Relaxed point defects in Ti8C3N4 (R-3m)

Each is one defect in a periodic cell, named by the atoms that it adds and removes. Nearby atoms may have rearranged, and its site needn't be the most stable one. Unless it was free, the lattice is the bulk crystal's, which may come from another functional.

Cu in place of one Ti atom (C18CuN24Ti47), relaxed in r2SCAN:
90
Lattice="3.0135 -8.6993 4.9433 -6.0271 -6.9594 -4.9433 6.0271 -6.9594 -4.9433" pbc="T T T"
N 0.002 -15.655 -7.415
N -1.506 -13.038 -7.413
N 1.504 -13.047 -7.414
N 0.068 -10.478 -7.354
N 3.012 -10.437 -7.411
Ti 1.564 -16.493 -6.229
Ti 3.021 -13.966 -6.21
Ti -1.462 -11.259 -6.249
Ti 1.504 -11.307 -6.176
Ti -2.985 -8.713 -6.174
Ti 0.005 -13.911 -6.146
Ti 2.997 -8.709 -6.15
C 3.048 -17.379 -4.967
C -1.505 -9.569 -4.951
C -1.498 -14.792 -4.937
C 1.512 -14.8 -4.936
C 4.52 -14.794 -4.939
C -0.001 -12.18 -4.94
C -4.521 -9.567 -4.937
C 1.505 -9.568 -4.94
C 4.524 -9.568 -4.934
C -3.016 -6.955 -4.936
C 3.012 -6.962 -4.939
Cu 1.292 -18.145 -4.188
Ti 2.998 -20.792 -3.654
Ti 4.439 -18.298 -3.654
Ti 3.001 -15.707 -3.73
Ti -1.457 -13.078 -3.666
Ti 1.474 -13.077 -3.658
Ti 4.556 -13.083 -3.663
Ti -3.01 -10.392 -3.674
Ti -0.001 -10.44 -3.749
Ti 3.016 -10.392 -3.659
Ti 6.028 -10.439 -3.728
Ti 1.551 -7.854 -3.666
Ti 4.475 -7.851 -3.668
Ti -4.474 -7.848 -3.67
Ti -1.55 -7.845 -3.674
Ti 0.002 -5.176 -3.659
Ti 0.036 -15.627 -3.646
N -1.49 -16.537 -2.471
N 4.507 -16.537 -2.474
N -3.009 -13.922 -2.473
N 0.004 -13.915 -2.462
N 3.014 -13.914 -2.463
N 6.025 -13.933 -2.474
N -1.504 -11.312 -2.475
N 1.509 -11.307 -2.457
N 4.519 -11.311 -2.467
N -3.004 -8.694 -2.479
N 0.005 -8.699 -2.47
N 3.018 -8.7 -2.466
N -1.5 -6.093 -2.468
N 1.506 -6.096 -2.462
N 0 -3.484 -2.461
N 1.517 -16.468 -2.402
N 2.97 -3.519 -2.402
Ti 2.99 -17.463 -1.304
Ti -1.462 -14.765 -1.269
Ti 4.56 -14.771 -1.269
Ti 7.487 -14.783 -1.288
Ti 1.462 -14.739 -1.254
Ti -0.002 -12.218 -1.272
Ti 6.029 -12.248 -1.286
Ti -1.537 -9.537 -1.291
Ti 1.553 -9.547 -1.27
Ti 4.487 -9.548 -1.262
Ti 3.014 -7.009 -1.271
Ti -1.467 -4.328 -1.266
Ti 1.447 -4.336 -1.257
Ti 0.004 -1.792 -1.263
Ti -3.021 -12.176 -1.185
Ti 3.023 -12.177 -1.189
Ti 0 -6.961 -1.201
C 7.536 -13.093 -0.023
C -1.52 -13.04 0.008
C 1.506 -13.036 0.015
C 4.531 -13.049 0.008
C 3.026 -10.441 0.01
C 1.511 -7.835 0.003
C -0.008 -5.227 0.012
Ti -0.014 -13.904 1.217
Ti 6.06 -13.89 1.211
Ti 3.032 -8.709 1.21
Ti 4.513 -11.353 1.302
Ti 1.557 -11.333 1.289
Ti -0.004 -8.656 1.271
Ti 1.469 -6.121 1.277
N 1.51 -9.573 2.475
N 1.508 -4.352 2.472

Cu in place of one C atom (C17CuN24Ti48), relaxed in r2SCAN:
90
Lattice="3.0135 -8.6993 4.9433 -6.0271 -6.9594 -4.9433 6.0271 -6.9594 -4.9433" pbc="T T T"
Ti 0.017 -12.148 -8.63
N 1.505 -18.267 -7.408
N -1.509 -13.043 -7.41
N 1.502 -13.044 -7.4
N 0.003 -10.437 -7.414
N 3.017 -10.41 -7.394
Ti -3.011 -8.842 -6.276
Ti 1.559 -16.527 -6.19
Ti 3.017 -13.977 -6.22
Ti -1.45 -11.29 -6.215
Ti 1.454 -11.281 -6.205
Ti -0.012 -8.727 -6.198
Ti -0.001 -13.91 -6.141
Ti 3.016 -8.699 -6.149
C 1.508 -20.007 -4.942
C 3.018 -17.403 -4.936
C 1.51 -14.787 -4.942
C 0.001 -12.171 -4.949
C -4.518 -9.568 -4.939
C -1.505 -9.564 -4.94
C 1.511 -9.568 -4.943
C 4.521 -9.571 -4.942
Cu -3.011 -6.958 -4.943
C 3.016 -6.958 -4.942
Ti 1.565 -18.293 -3.68
Ti 4.469 -18.284 -3.669
Ti 3.02 -15.665 -3.743
Ti 0.002 -15.598 -3.664
Ti -1.456 -13.053 -3.699
Ti 4.566 -13.07 -3.663
Ti 1.46 -13.047 -3.694
Ti 6.025 -10.454 -3.736
Ti -3.011 -10.371 -3.667
Ti 0.008 -10.445 -3.735
Ti 3.018 -10.382 -3.661
Ti 1.571 -7.847 -3.668
Ti 4.462 -7.847 -3.668
Ti -0.01 -5.189 -3.686
Ti -4.606 -7.92 -3.546
Ti -1.415 -7.919 -3.545
N 1.517 -16.531 -2.484
N 4.528 -16.532 -2.475
N 0.002 -13.899 -2.5
N 3.033 -13.894 -2.505
N 6.031 -13.915 -2.477
N -1.504 -11.308 -2.471
N 1.514 -11.308 -2.476
N 4.523 -11.307 -2.471
N 3.015 -8.7 -2.464
N -1.496 -6.085 -2.452
N 1.514 -6.084 -2.463
N 0.003 -3.478 -2.471
N 3.015 -3.506 -2.49
N -3.01 -8.716 -2.441
N 0.02 -8.723 -2.437
N 6.013 -8.721 -2.436
Ti -1.593 -14.696 -1.397
Ti 1.598 -14.695 -1.395
Ti 4.585 -14.768 -1.273
Ti 7.476 -14.768 -1.273
Ti 0.003 -12.244 -1.274
Ti 6.029 -12.233 -1.28
Ti 1.551 -9.542 -1.275
Ti 4.48 -9.545 -1.278
Ti 3.014 -7.015 -1.276
Ti -1.447 -4.322 -1.262
Ti 1.453 -4.33 -1.272
Ti 0.015 -1.767 -1.256
Ti -3.016 -12.17 -1.206
Ti 3.021 -12.161 -1.206
Ti -1.552 -9.562 -1.243
Ti 0.006 -6.947 -1.187
C -1.504 -13.051 -0.001
C 1.51 -13.047 -0.003
C 4.525 -13.044 0
C 3.015 -10.438 -0.002
C -1.499 -7.83 0.005
C 1.51 -7.828 0.001
C 4.518 -7.825 -0.003
C 0.004 -5.217 0.004
Ti 6.031 -13.916 1.207
Ti 3.013 -8.709 1.19
Ti 0.003 -13.774 1.334
Ti 1.566 -11.325 1.274
Ti 4.466 -11.334 1.263
Ti 0.005 -8.641 1.278
Ti 1.468 -6.114 1.277
N 2.999 -6.933 2.439
N 1.505 -9.571 2.465
N 4.515 -9.57 2.454

Cu in place of one N atom (C18CuN23Ti48), relaxed in r2SCAN:
90
Lattice="3.0135 -8.6993 4.9433 -6.0271 -6.9594 -4.9433 6.0271 -6.9594 -4.9433" pbc="T T T"
Ti -0.003 -12.134 -8.613
N 0.001 -15.662 -7.405
N 1.5 -13.047 -7.41
N 3.014 -10.445 -7.411
Ti 1.543 -16.5 -6.223
Ti 3.01 -13.965 -6.187
Ti -0.012 -13.927 -6.164
Ti -1.469 -11.277 -6.223
Ti 1.458 -11.28 -6.225
Ti -3.028 -8.721 -6.157
Ti 3.029 -8.722 -6.157
C 3.015 -17.429 -4.962
C -0.052 -12.161 -4.96
C 1.512 -20.006 -4.942
C 1.501 -14.783 -4.941
C -1.514 -9.562 -4.944
C 1.507 -9.569 -4.943
C 4.528 -9.577 -4.943
C -3.065 -6.972 -4.923
C 3.066 -6.978 -4.927
Ti 3.016 -15.798 -3.806
Ti 1.331 -12.987 -3.763
Ti 4.697 -12.989 -3.765
Ti 1.54 -18.305 -3.664
Ti 4.486 -18.307 -3.657
Ti 0.003 -15.595 -3.662
Ti -1.502 -13.072 -3.668
Ti -3.017 -10.388 -3.674
Ti -0.015 -10.417 -3.73
Ti 3.018 -10.409 -3.669
Ti 6.042 -10.418 -3.729
Ti -4.483 -7.855 -3.658
Ti -1.556 -7.854 -3.658
Ti 1.555 -7.859 -3.662
Ti 4.483 -7.861 -3.664
N 3.008 -19.138 -2.473
N 1.492 -16.542 -2.47
N 4.537 -16.545 -2.471
N -0.039 -13.918 -2.471
Cu 3.014 -13.919 -2.472
N 6.066 -13.919 -2.473
N -4.514 -11.304 -2.467
N -1.512 -11.301 -2.467
N 1.49 -11.293 -2.472
N 4.535 -11.296 -2.473
N -3.019 -8.698 -2.467
N -0.001 -8.693 -2.476
N 3.019 -8.699 -2.471
N -1.507 -6.09 -2.472
N 1.513 -6.092 -2.477
N 4.52 -6.09 -2.472
Ti 3.009 -17.429 -1.274
Ti -1.501 -14.765 -1.273
Ti 7.529 -14.766 -1.275
Ti 0.003 -12.242 -1.279
Ti 6.024 -12.243 -1.282
Ti -1.544 -9.536 -1.285
Ti 1.541 -9.531 -1.286
Ti 4.488 -9.533 -1.279
Ti 3.017 -7.005 -1.274
Ti -1.457 -4.325 -1.286
Ti 1.469 -4.324 -1.285
Ti 0.003 -1.791 -1.269
Ti 4.696 -14.851 -1.181
Ti 1.33 -14.848 -1.178
Ti -3.013 -12.177 -1.209
Ti 0.013 -6.967 -1.222
Ti 3.011 -12.039 -1.137
C 1.499 -13.053 0.001
C 4.527 -13.054 -0.002
C -1.511 -13.046 0.004
C 3.012 -10.409 0.019
C -1.499 -7.825 -0.001
C 1.511 -7.832 -0.004
C 4.515 -7.831 -0.001
C 0.052 -5.207 -0.02
C 1.507 -2.61 0
Ti -0.013 -13.911 1.222
Ti 3.017 -13.873 1.244
Ti 6.039 -13.911 1.221
Ti 3.013 -8.701 1.209
Ti 1.544 -11.343 1.285
Ti 4.484 -11.338 1.28
Ti -0.003 -8.637 1.279
Ti 1.501 -6.113 1.273
N 3.019 -12.18 2.467
N 6.026 -12.176 2.462
N 1.512 -9.578 2.467
N 4.514 -9.575 2.467
N 3.014 -6.959 2.472
